Relaxed surfaces of W2Ti21O48 (P2/m)

Miller indices refer to the conventional cell with roughly a = 10.3 Å, b = 6.0 Å, c = 13.0 Å, beta = 108.4°. A slab's termination, or an adsorbate's site, needn't be the most stable one. Unless it was free, the lattice is the bulk crystal's, which may come from another functional.

A (100) slab with H added as an adsorbate (1 H, 48 O, 21 Ti and 2 W atoms, net moment 1 μB), relaxed in r2SCAN+U with the first 24 atoms held:
72
Lattice="5.9426 0 0 0 13.0625 0 0 0 23.9076" pbc="T T F"
O 0.067 0 5.957
O 2.959 0.002 6.224
O 5.933 6.533 6.198
O 2.965 6.533 6.261
Ti 4.629 0.004 7.096
Ti 1.45 0.004 7.219
O 4.454 2.095 7.202
O 4.455 10.977 7.213
O 1.489 2.086 7.264
O 1.478 4.505 7.301
O 4.465 4.513 7.324
Ti 1.422 6.535 7.279
Ti 4.451 6.535 7.283
O 1.479 8.565 7.295
O 4.464 8.557 7.319
O 1.488 10.985 7.275
Ti 2.97 3.276 7.567
Ti 5.938 3.252 7.581
Ti 2.97 9.794 7.569
Ti 5.938 9.814 7.582
O 5.874 0.011 8.429
O 0.035 6.536 8.766
O 3.015 6.536 8.814
O 2.838 0.007 8.862
O 5.938 3.248 9.416
O 2.946 3.288 9.397
O 2.945 9.772 9.398
O 5.939 9.812 9.417
W 3.094 0.001 10.667
Ti 1.466 3.047 10.709
Ti 4.446 3.234 10.701
O 1.517 5.249 10.702
O 4.411 5.256 10.703
W 2.847 6.532 10.7
Ti 5.843 6.533 10.687
O 1.517 7.815 10.707
O 4.411 7.808 10.707
Ti 4.446 9.83 10.703
Ti 1.466 10.017 10.71
O 1.609 1.339 10.796
O 4.3 1.382 10.76
O 1.61 11.726 10.79
O 4.301 11.684 10.754
O 2.947 3.341 12.028
O 5.935 3.289 12.012
O 2.946 9.727 12.03
O 5.936 9.779 12.014
O 3.006 6.53 12.602
O 0.031 6.53 12.657
O 2.914 13.061 12.703
O 5.886 -0.001 12.883
Ti 2.956 3.272 13.832
Ti 5.928 3.265 13.828
Ti 2.956 9.791 13.833
Ti 5.928 9.8 13.83
Ti 1.407 0 13.93
O 1.47 2.043 14.115
O 4.448 4.495 14.118
Ti 1.407 6.532 14.131
Ti 4.437 6.532 14.122
O 4.448 8.567 14.117
O 1.469 11.019 14.119
Ti 4.603 0 14.232
O 4.443 2.055 14.184
O 1.468 4.483 14.158
O 1.468 8.579 14.157
O 4.443 11.008 14.187
O 2.955 6.531 15.151
O 5.919 6.531 15.217
O 0.023 0.002 15.336
O 2.919 0 15.329
H 2.809 0.023 16.281

A (100) slab with H added as an adsorbate (1 H, 48 O, 21 Ti and 2 W atoms, net moment 1 μB), relaxed in r2SCAN+U with the first 24 atoms held:
72
Lattice="5.9426 0 0 0 13.0625 0 0 0 23.9076" pbc="T T F"
O 0.067 0 5.957
O 2.959 0.002 6.224
O 5.933 6.533 6.198
O 2.965 6.533 6.261
Ti 4.629 0.004 7.096
Ti 1.45 0.004 7.219
O 4.454 2.095 7.202
O 4.455 10.977 7.213
O 1.489 2.086 7.264
O 1.478 4.505 7.301
O 4.465 4.513 7.324
Ti 1.422 6.535 7.279
Ti 4.451 6.535 7.283
O 1.479 8.565 7.295
O 4.464 8.557 7.319
O 1.488 10.985 7.275
Ti 2.97 3.276 7.567
Ti 5.938 3.252 7.581
Ti 2.97 9.794 7.569
Ti 5.938 9.814 7.582
O 5.874 0.011 8.429
O 0.035 6.536 8.766
O 3.015 6.536 8.814
O 2.838 0.007 8.862
O 2.976 3.323 9.406
O 5.93 3.285 9.424
O 2.938 9.735 9.384
O 0.043 9.754 9.401
Ti 5.9 6.534 10.601
O 1.597 1.376 10.725
O 4.313 1.399 10.716
Ti 1.479 3.049 10.703
Ti 4.457 3.133 10.7
O 1.532 5.265 10.722
O 4.433 5.274 10.726
W 2.918 6.51 10.707
O 1.536 7.783 10.736
O 4.438 7.782 10.742
Ti 4.472 9.836 10.72
Ti 1.482 9.972 10.703
O 1.605 11.706 10.734
O 4.353 11.71 10.723
W 3.067 12.977 10.708
O 2.977 3.331 12.008
O 5.934 3.294 12.002
O 2.938 9.735 12.066
O 0.055 9.76 12.059
O 2.868 0.02 12.584
O 0.029 6.513 12.719
O 2.998 6.525 12.667
O 5.903 13.047 12.98
Ti 0.008 3.252 13.831
Ti 2.983 3.263 13.827
Ti 0.021 9.818 13.853
Ti 2.985 9.773 13.855
Ti 4.563 6.546 14.036
O 4.456 4.532 14.139
Ti 1.409 6.544 14.084
O 4.471 8.5 14.122
O 1.491 2.101 14.154
O 4.477 2.104 14.194
O 1.516 4.528 14.159
O 1.508 8.505 14.166
O 4.473 10.95 14.225
O 1.508 10.957 14.207
Ti 1.471 13.046 14.191
Ti 4.633 13.043 14.295
O 2.978 0.017 15.201
O 0.01 6.505 15.224
O 2.997 6.536 15.322
O 0.07 0.009 15.443
H 3.011 5.897 16.039

A (100) slab with H added as an adsorbate (1 H, 48 O, 21 Ti and 2 W atoms, net moment 1 μB), relaxed in r2SCAN+U with the first 24 atoms held:
72
Lattice="5.9426 0 0 0 13.0625 0 0 0 23.9076" pbc="T T F"
O 0.067 0 5.957
O 2.959 0.002 6.224
O 5.933 6.533 6.198
O 2.965 6.533 6.261
Ti 4.629 0.004 7.096
Ti 1.45 0.004 7.219
O 4.454 2.095 7.202
O 4.455 10.977 7.213
O 1.489 2.086 7.264
O 1.478 4.505 7.301
O 4.465 4.513 7.324
Ti 1.422 6.535 7.279
Ti 4.451 6.535 7.283
O 1.479 8.565 7.295
O 4.464 8.557 7.319
O 1.488 10.985 7.275
Ti 2.97 3.276 7.567
Ti 5.938 3.252 7.581
Ti 2.97 9.794 7.569
Ti 5.938 9.814 7.582
O 5.874 0.011 8.429
O 0.035 6.536 8.766
O 3.015 6.536 8.814
O 2.838 0.007 8.862
O 0.041 3.304 9.4
O 2.938 3.316 9.384
O 2.975 9.729 9.408
O 5.928 9.772 9.426
Ti 5.896 6.54 10.602
W 3.066 0.088 10.706
O 1.597 1.356 10.739
O 4.352 1.357 10.741
Ti 1.48 3.09 10.7
Ti 4.476 3.229 10.72
O 1.539 5.276 10.722
O 4.434 5.28 10.729
W 2.915 6.543 10.707
O 1.528 7.794 10.737
O 4.435 7.789 10.737
Ti 4.454 9.935 10.703
Ti 1.478 10.011 10.704
O 1.603 11.684 10.704
O 4.312 11.671 10.701
O 2.977 9.743 12.011
O 5.931 9.788 11.998
O 0.054 3.321 12.064
O 2.933 3.334 12.065
O 2.849 13.022 12.576
O 0.025 6.488 12.718
O 2.998 6.521 12.666
O 5.896 13.011 12.978
Ti 2.984 3.249 13.848
Ti 0.01 9.811 13.829
Ti 2.985 9.754 13.835
Ti 0.019 3.245 13.857
Ti 4.56 6.509 14.039
Ti 1.407 6.507 14.078
O 1.504 8.501 14.102
O 4.468 8.496 14.088
O 1.498 2.075 14.18
O 4.477 2.081 14.195
O 1.518 4.527 14.219
O 4.458 4.533 14.177
O 1.499 10.93 14.179
O 4.471 10.925 14.224
Ti 1.468 13.053 14.18
Ti 4.633 13.053 14.301
O 0.012 6.532 15.223
O 2.974 13.019 15.194
O 2.991 6.566 15.319
O 0.069 13.053 15.443
H 2.999 5.939 16.049

A (100) slab with H added as an adsorbate (1 H, 48 O, 21 Ti and 2 W atoms, net moment 1 μB), relaxed in r2SCAN+U with the first 24 atoms held:
72
Lattice="5.9426 0 0 0 13.0625 0 0 0 23.9076" pbc="T T F"
O 0.067 0 5.957
O 2.959 0.002 6.224
O 5.933 6.533 6.198
O 2.965 6.533 6.261
Ti 4.629 0.004 7.096
Ti 1.45 0.004 7.219
O 4.454 2.095 7.202
O 4.455 10.977 7.213
O 1.489 2.086 7.264
O 1.478 4.505 7.301
O 4.465 4.513 7.324
Ti 1.422 6.535 7.279
Ti 4.451 6.535 7.283
O 1.479 8.565 7.295
O 4.464 8.557 7.319
O 1.488 10.985 7.275
Ti 2.97 3.276 7.567
Ti 5.938 3.252 7.581
Ti 2.97 9.794 7.569
Ti 5.938 9.814 7.582
O 5.874 0.011 8.429
O 0.035 6.536 8.766
O 3.015 6.536 8.814
O 2.838 0.007 8.862
O 0.03 3.228 9.399
O 2.91 3.258 9.383
O 2.951 9.762 9.403
O 5.918 9.814 9.422
W 3.049 0.043 10.682
Ti 1.46 3.051 10.696
Ti 4.447 3.248 10.705
O 1.52 5.246 10.693
O 4.409 5.267 10.689
W 2.846 6.517 10.693
Ti 5.833 6.554 10.693
O 1.519 7.816 10.71
O 4.409 7.82 10.692
Ti 4.434 9.853 10.707
Ti 1.461 9.98 10.712
O 4.302 1.335 10.808
O 1.61 11.682 10.815
O 4.255 11.655 10.763
O 1.589 1.303 10.854
O 0.035 3.324 12.019
O 2.906 3.367 12.036
O 2.966 9.729 12.032
O 5.902 9.796 11.956
O 0.023 6.509 12.646
O 3.034 6.537 12.593
O 2.935 13.055 12.791
O 5.877 12.499 12.97
Ti 5.879 10.821 13.532
Ti 2.933 3.308 13.813
Ti 5.938 3.298 13.813
Ti 2.858 9.736 13.878
O 1.454 2.055 14.087
O 4.449 2.056 14.075
O 4.443 4.484 14.14
Ti 4.409 6.453 14.111
Ti 1.385 6.608 14.125
O 1.589 8.527 14.105
O 1.461 4.495 14.155
Ti 1.533 0.093 14.284
Ti 4.403 0.099 14.32
O 4.406 8.561 14.259
O 1.58 11.082 14.36
O 4.305 11.069 14.421
O 2.946 6.47 15.146
H 4.868 8.676 15.1
O 5.891 6.579 15.21
O 5.93 0.161 15.327
O 2.939 0.139 15.405

A (100) slab with H added as an adsorbate (1 H, 48 O, 21 Ti and 2 W atoms, net moment 1 μB), relaxed in r2SCAN+U with the first 24 atoms held:
72
Lattice="5.9426 0 0 0 13.0625 0 0 0 23.9076" pbc="T T F"
O 0.067 0 5.957
O 2.959 0.002 6.224
O 5.933 6.533 6.198
O 2.965 6.533 6.261
Ti 4.629 0.004 7.096
Ti 1.45 0.004 7.219
O 4.454 2.095 7.202
O 4.455 10.977 7.213
O 1.489 2.086 7.264
O 1.478 4.505 7.301
O 4.465 4.513 7.324
Ti 1.422 6.535 7.279
Ti 4.451 6.535 7.283
O 1.479 8.565 7.295
O 4.464 8.557 7.319
O 1.488 10.985 7.275
Ti 2.97 3.276 7.567
Ti 5.938 3.252 7.581
Ti 2.97 9.794 7.569
Ti 5.938 9.814 7.582
O 5.874 0.011 8.429
O 0.035 6.536 8.766
O 3.015 6.536 8.814
O 2.838 0.007 8.862
O 0.033 3.32 9.404
O 2.918 3.357 9.389
O 2.96 9.905 9.397
O 5.906 9.881 9.396
O 1.522 7.874 10.619
O 4.404 7.882 10.617
W 3.054 0.139 10.713
O 1.588 1.374 10.699
O 4.317 1.395 10.66
Ti 1.464 3.125 10.696
Ti 4.456 3.317 10.717
O 4.409 5.335 10.747
W 2.853 6.555 10.695
Ti 5.853 6.62 10.694
Ti 4.434 9.822 10.718
Ti 1.454 9.975 10.677
O 1.505 5.31 10.75
O 1.482 11.739 10.985
O 4.367 11.74 10.991
O 2.936 9.722 11.932
O 5.913 9.793 11.877
O 0.042 3.339 12.044
O 2.914 3.387 12.052
Ti 5.868 11.695 12.54
O 0.031 6.749 12.619
O 3.023 6.721 12.57
O 2.904 0.345 12.674
O 5.907 0.386 12.859
O 1.443 11.424 13.735
O 4.484 11.437 13.746
Ti 0.01 3.49 13.843
Ti 2.961 3.538 13.841
Ti 2.807 10.033 13.759
O 4.481 4.73 14.046
O 1.465 4.73 14.069
Ti 1.427 6.835 14.102
Ti 4.436 6.758 14.129
O 1.674 8.757 14.123
O 4.308 8.818 14.24
Ti 1.561 0.316 14.266
O 1.508 2.303 14.286
O 4.442 2.305 14.282
H 5.18 9.223 14.349
Ti 4.508 0.319 14.361
O 2.961 6.65 15.135
O 5.928 6.809 15.183
O 2.977 0.104 15.351
O 0.041 0.208 15.368

A (100) slab with H added as an adsorbate (1 H, 48 O, 21 Ti and 2 W atoms, net moment 1 μB), relaxed in r2SCAN+U with the first 24 atoms held:
72
Lattice="5.9426 0 0 0 13.0625 0 0 0 23.9076" pbc="T T F"
O 0.067 0 5.957
O 2.959 0.002 6.224
O 5.933 6.533 6.198
O 2.965 6.533 6.261
Ti 4.629 0.004 7.096
Ti 1.45 0.004 7.219
O 4.454 2.095 7.202
O 4.455 10.977 7.213
O 1.489 2.086 7.264
O 1.478 4.505 7.301
O 4.465 4.513 7.324
Ti 1.422 6.535 7.279
Ti 4.451 6.535 7.283
O 1.479 8.565 7.295
O 4.464 8.557 7.319
O 1.488 10.985 7.275
Ti 2.97 3.276 7.567
Ti 5.938 3.252 7.581
Ti 2.97 9.794 7.569
Ti 5.938 9.814 7.582
O 5.874 0.011 8.429
O 0.035 6.536 8.766
O 3.015 6.536 8.814
O 2.838 0.007 8.862
O 5.931 3.3 9.426
O 2.968 3.353 9.409
O 0.028 9.857 9.386
O 2.912 9.9 9.371
O 1.543 7.838 10.626
O 4.42 7.833 10.632
O 1.596 1.409 10.679
O 4.295 1.389 10.656
Ti 1.472 3.119 10.695
Ti 4.452 3.103 10.694
O 1.523 5.29 10.748
W 2.964 6.45 10.702
Ti 5.929 6.646 10.697
Ti 1.474 9.803 10.709
Ti 4.422 9.792 10.662
W 2.938 13.01 10.734
O 4.432 5.295 10.75
O 1.54 11.755 10.976
O 4.369 11.776 10.996
O 0.039 9.812 11.925
O 5.933 3.3 11.984
O 2.97 3.358 11.996
O 2.911 9.706 11.999
O 2.903 0.354 12.638
O 0.022 6.74 12.63
O 2.998 6.713 12.577
Ti 5.845 11.627 12.563
O 5.915 0.353 12.873
Ti 0.007 3.488 13.811
Ti 2.964 3.529 13.816
Ti 2.809 10.022 13.778
O 1.439 11.429 13.758
O 4.465 11.433 13.77
O 1.467 4.708 14.006
O 4.482 4.709 14.012
Ti 4.463 6.769 14.13
Ti 1.453 6.857 14.107
O 1.504 2.304 14.246
O 1.666 8.747 14.196
Ti 1.512 0.295 14.272
Ti 4.493 0.315 14.346
O 4.442 2.305 14.258
O 4.321 8.802 14.273
H 5.195 9.205 14.379
O 2.973 6.604 15.129
O 5.937 6.761 15.187
O 2.968 0.128 15.331
O 0.02 0.23 15.383

A (100) slab with H added as an adsorbate (1 H, 48 O, 21 Ti and 2 W atoms, net moment 1 μB), relaxed in r2SCAN+U with the first 24 atoms held:
72
Lattice="5.9426 0 0 0 13.0625 0 0 0 23.9076" pbc="T T F"
O 0.067 0 5.957
O 2.959 0.002 6.224
O 5.933 6.533 6.198
O 2.965 6.533 6.261
Ti 4.629 0.004 7.096
Ti 1.45 0.004 7.219
O 4.454 2.095 7.202
O 4.455 10.977 7.213
O 1.489 2.086 7.264
O 1.478 4.505 7.301
O 4.465 4.513 7.324
Ti 1.422 6.535 7.279
Ti 4.451 6.535 7.283
O 1.479 8.565 7.295
O 4.464 8.557 7.319
O 1.488 10.985 7.275
Ti 2.97 3.276 7.567
Ti 5.938 3.252 7.581
Ti 2.97 9.794 7.569
Ti 5.938 9.814 7.582
O 5.874 0.011 8.429
O 0.035 6.536 8.766
O 3.015 6.536 8.814
O 2.838 0.007 8.862
O 2.964 3.304 9.4
O 5.935 3.262 9.42
O 2.964 9.755 9.401
O 5.935 9.799 9.421
W 2.992 0.002 10.669
Ti 1.471 3.119 10.709
Ti 4.453 3.157 10.703
O 1.532 5.256 10.706
O 4.417 5.265 10.708
W 2.899 6.534 10.706
Ti 5.861 6.531 10.695
O 1.53 7.808 10.71
O 4.417 7.798 10.712
Ti 1.471 9.946 10.71
Ti 4.452 9.907 10.704
O 1.616 1.409 10.804
O 4.298 1.415 10.778
O 1.614 11.656 10.795
O 4.298 11.65 10.767
O 5.931 3.316 12.001
O 2.965 3.37 12.022
O 2.964 9.698 12.023
O 5.93 9.75 12.003
O 3 6.531 12.62
O 0.03 6.531 12.668
O 2.913 13.055 12.717
O 5.895 0.001 12.872
Ti 2.962 3.271 13.826
Ti 5.932 3.274 13.824
Ti 2.961 9.791 13.828
Ti 5.931 9.789 13.826
Ti 1.406 13.061 13.931
O 1.472 2.048 14.107
O 4.453 4.491 14.136
Ti 1.42 6.531 14.134
Ti 4.446 6.531 14.133
O 4.453 8.571 14.136
O 1.471 11.014 14.11
Ti 4.6 0.001 14.212
O 4.447 2.056 14.161
O 1.471 4.483 14.156
O 1.471 8.58 14.157
O 4.447 11.006 14.165
O 2.959 6.53 15.162
O 5.927 6.531 15.222
O 0.015 0.001 15.33
O 2.927 0.011 15.328
H 2.811 0.066 16.277

A (100) slab with H added as an adsorbate (1 H, 48 O, 21 Ti and 2 W atoms, net moment 1 μB), relaxed in r2SCAN+U with the first 24 atoms held:
72
Lattice="5.9426 0 0 0 13.0625 0 0 0 23.9076" pbc="T T F"
O 0.067 0 5.957
O 2.959 0.002 6.224
O 5.933 6.533 6.198
O 2.965 6.533 6.261
Ti 4.629 0.004 7.096
Ti 1.45 0.004 7.219
O 4.454 2.095 7.202
O 4.455 10.977 7.213
O 1.489 2.086 7.264
O 1.478 4.505 7.301
O 4.465 4.513 7.324
Ti 1.422 6.535 7.279
Ti 4.451 6.535 7.283
O 1.479 8.565 7.295
O 4.464 8.557 7.319
O 1.488 10.985 7.275
Ti 2.97 3.276 7.567
Ti 5.938 3.252 7.581
Ti 2.97 9.794 7.569
Ti 5.938 9.814 7.582
O 5.874 0.011 8.429
O 0.035 6.536 8.766
O 3.015 6.536 8.814
O 2.838 0.007 8.862
O 2.962 3.295 9.401
O 5.936 3.25 9.422
O 2.963 9.766 9.403
O 5.936 9.811 9.424
W 2.991 0.001 10.654
Ti 1.471 3.118 10.719
Ti 4.45 3.156 10.711
O 1.53 5.255 10.705
O 4.416 5.264 10.707
W 2.903 6.532 10.708
Ti 5.866 6.533 10.699
O 1.53 7.81 10.709
O 4.416 7.802 10.71
Ti 1.471 9.948 10.72
Ti 4.451 9.909 10.712
O 1.628 1.402 10.829
O 4.296 1.408 10.788
O 1.627 11.664 10.824
O 4.295 11.658 10.783
O 5.93 3.3 12.004
O 2.963 3.376 12.025
O 2.963 9.692 12.026
O 5.93 9.768 12.005
O 2.999 6.531 12.617
O 0.024 6.532 12.666
O 2.951 -0.001 12.753
O 5.931 0 13.001
Ti 5.927 3.222 13.832
Ti 2.956 3.321 13.839
Ti 2.956 9.746 13.84
Ti 5.927 9.839 13.833
Ti 1.428 0 13.995
O 1.457 4.493 14.145
O 4.459 4.496 14.137
Ti 1.408 6.532 14.135
Ti 4.444 6.532 14.137
O 1.457 8.57 14.144
O 4.459 8.568 14.136
Ti 4.333 0.001 14.223
O 1.479 2.064 14.151
O 4.428 2.066 14.172
O 1.479 11 14.154
O 4.429 10.997 14.176
O 2.955 6.532 15.16
O 5.923 6.532 15.228
O 2.959 0.001 15.306
O 5.926 0.003 15.456
H 0.078 -0.001 16.409

A (100) slab with H added as an adsorbate (1 H, 48 O, 21 Ti and 2 W atoms, net moment 1 μB), relaxed in r2SCAN+U with the first 24 atoms held:
72
Lattice="5.9426 0 0 0 13.0625 0 0 0 23.9076" pbc="T T F"
O 0.067 0 5.957
O 2.959 0.002 6.224
O 5.933 6.533 6.198
O 2.965 6.533 6.261
Ti 4.629 0.004 7.096
Ti 1.45 0.004 7.219
O 4.454 2.095 7.202
O 4.455 10.977 7.213
O 1.489 2.086 7.264
O 1.478 4.505 7.301
O 4.465 4.513 7.324
Ti 1.422 6.535 7.279
Ti 4.451 6.535 7.283
O 1.479 8.565 7.295
O 4.464 8.557 7.319
O 1.488 10.985 7.275
Ti 2.97 3.276 7.567
Ti 5.938 3.252 7.581
Ti 2.97 9.794 7.569
Ti 5.938 9.814 7.582
O 5.874 0.011 8.429
O 0.035 6.536 8.766
O 3.015 6.536 8.814
O 2.838 0.007 8.862
O 5.929 3.224 9.428
O 2.963 3.274 9.408
O 2.97 9.78 9.388
O 5.931 9.807 9.408
Ti 1.469 3.062 10.719
Ti 4.445 3.069 10.713
O 1.522 5.246 10.705
O 4.42 5.265 10.71
W 2.934 6.438 10.705
Ti 5.9 6.599 10.699
O 1.536 7.804 10.705
O 4.421 7.814 10.704
Ti 1.473 9.842 10.729
Ti 4.458 9.834 10.719
W 2.957 12.93 10.658
O 1.62 1.355 10.82
O 4.274 1.351 10.784
O 1.611 11.704 10.841
O 4.305 11.709 10.775
O 2.963 3.343 12.004
O 5.925 3.26 11.989
O 2.976 9.712 12.069
O 5.923 9.77 12.057
O 2.992 6.554 12.607
O 0.017 6.554 12.656
O 2.948 0.015 12.761
O 5.927 0.054 13.012
Ti 5.926 3.217 13.83
Ti 2.955 3.335 13.837
Ti 2.957 9.767 13.868
Ti 5.925 9.847 13.862
Ti 1.426 0.001 14.009
O 1.458 4.509 14.103
O 4.457 4.51 14.1
Ti 1.42 6.553 14.134
Ti 4.455 6.552 14.136
Ti 4.331 0.002 14.234
O 1.481 2.086 14.174
O 4.425 2.087 14.19
O 1.456 8.581 14.176
O 4.459 8.58 14.179
O 1.479 11.025 14.173
O 4.425 11.023 14.196
O 2.956 6.521 15.155
O 5.926 6.522 15.223
O 2.955 0.036 15.315
O 5.926 0.007 15.466
H 0.095 13.031 16.416

A (100) slab with H added as an adsorbate (1 H, 48 O, 21 Ti and 2 W atoms, net moment 1 μB), relaxed in r2SCAN+U with the first 24 atoms held:
72
Lattice="5.9426 0 0 0 13.0625 0 0 0 23.9076" pbc="T T F"
O 0.067 0 5.957
O 2.959 0.002 6.224
O 5.933 6.533 6.198
O 2.965 6.533 6.261
Ti 4.629 0.004 7.096
Ti 1.45 0.004 7.219
O 4.454 2.095 7.202
O 4.455 10.977 7.213
O 1.489 2.086 7.264
O 1.478 4.505 7.301
O 4.465 4.513 7.324
Ti 1.422 6.535 7.279
Ti 4.451 6.535 7.283
O 1.479 8.565 7.295
O 4.464 8.557 7.319
O 1.488 10.985 7.275
Ti 2.97 3.276 7.567
Ti 5.938 3.252 7.581
Ti 2.97 9.794 7.569
Ti 5.938 9.814 7.582
O 5.874 0.011 8.429
O 0.035 6.536 8.766
O 3.015 6.536 8.814
O 2.838 0.007 8.862
O 5.916 3.24 9.427
O 2.957 3.287 9.406
O 0.034 9.809 9.404
O 2.92 9.777 9.387
Ti 1.462 3.047 10.709
Ti 4.438 3.17 10.701
O 1.516 5.241 10.699
O 4.407 5.244 10.7
W 2.852 6.522 10.7
Ti 5.838 6.509 10.689
O 1.524 7.81 10.71
O 4.413 7.79 10.713
Ti 4.454 9.794 10.717
Ti 1.467 9.979 10.707
W 3.06 12.988 10.668
O 1.598 1.359 10.79
O 4.271 1.398 10.767
O 1.61 11.734 10.806
O 4.319 11.714 10.761
O 2.955 3.344 12.005
O 5.913 3.288 11.986
O 0.036 9.774 12.047
O 2.918 9.729 12.06
O 3.004 6.525 12.604
O 2.912 0.017 12.714
O 0.031 6.526 12.656
O 5.89 13.055 12.888
Ti 2.954 3.264 13.824
Ti 5.923 3.273 13.821
Ti 2.956 9.795 13.846
Ti 5.935 9.799 13.845
Ti 1.409 13.053 13.932
O 1.465 2.052 14.103
O 1.467 4.482 14.135
O 4.446 4.49 14.11
Ti 1.411 6.544 14.131
Ti 4.438 6.545 14.123
O 4.451 8.563 14.13
O 4.443 2.061 14.167
O 1.468 8.573 14.183
O 1.476 11.024 14.156
O 4.443 11.011 14.199
Ti 4.603 13.053 14.238
O 2.956 6.515 15.152
O 5.92 6.516 15.215
O 0.02 0.014 15.345
O 2.923 0.03 15.336
H 2.793 12.973 16.277

A (100) slab (48 O, 21 Ti and 2 W atoms), relaxed in r2SCAN+U with the first 24 atoms held:
71
Lattice="5.9426 0 0 0 13.0625 0 0 0 23.9076" pbc="T T F"
O 0.067 0 5.957
O 2.959 0.002 6.224
O 5.933 6.533 6.198
O 2.965 6.533 6.261
Ti 4.629 0.004 7.096
Ti 1.45 0.004 7.219
O 4.454 2.095 7.202
O 4.455 10.977 7.213
O 1.489 2.086 7.264
O 1.478 4.505 7.301
O 4.465 4.513 7.324
Ti 1.422 6.535 7.279
Ti 4.451 6.535 7.283
O 1.479 8.565 7.295
O 4.464 8.557 7.319
O 1.488 10.985 7.275
Ti 2.97 3.276 7.567
Ti 5.938 3.252 7.581
Ti 2.97 9.794 7.569
Ti 5.938 9.814 7.582
O 5.874 0.011 8.429
O 0.035 6.536 8.766
O 3.015 6.536 8.814
O 2.838 0.007 8.862
O 2.971 3.312 9.405
O 5.924 3.272 9.424
O 2.971 9.749 9.406
O 5.924 9.789 9.425
W 3.112 0.002 10.703
O 1.609 1.363 10.707
O 4.331 1.409 10.706
Ti 1.472 3.053 10.702
Ti 4.45 3.221 10.702
O 1.521 5.248 10.701
O 4.412 5.252 10.702
W 2.848 6.532 10.704
Ti 5.841 6.534 10.704
O 1.521 7.817 10.706
O 4.412 7.814 10.706
Ti 4.451 9.845 10.704
Ti 1.472 10.012 10.703
O 1.61 11.702 10.7
O 4.33 11.657 10.7
O 2.971 3.316 12
O 5.925 3.276 11.981
O 2.971 9.753 12.001
O 5.925 9.793 11.982
O 2.839 13.061 12.544
O 0.033 6.531 12.64
O 3.014 6.53 12.595
O 5.876 13.059 12.979
Ti 2.971 3.271 13.837
Ti 5.939 3.253 13.824
Ti 2.971 9.79 13.839
Ti 5.939 9.813 13.825
O 1.488 2.082 14.135
O 1.479 4.502 14.108
O 4.464 4.508 14.089
Ti 1.427 6.531 14.128
Ti 4.454 6.532 14.123
O 1.479 8.561 14.106
O 4.464 8.554 14.086
O 1.489 10.98 14.142
Ti 1.449 0 14.186
O 4.455 2.089 14.193
O 4.455 10.973 14.2
Ti 4.628 0 14.312
O 2.967 6.532 15.147
O 2.96 0.001 15.182
O 5.935 6.532 15.208
O 0.067 0.003 15.449
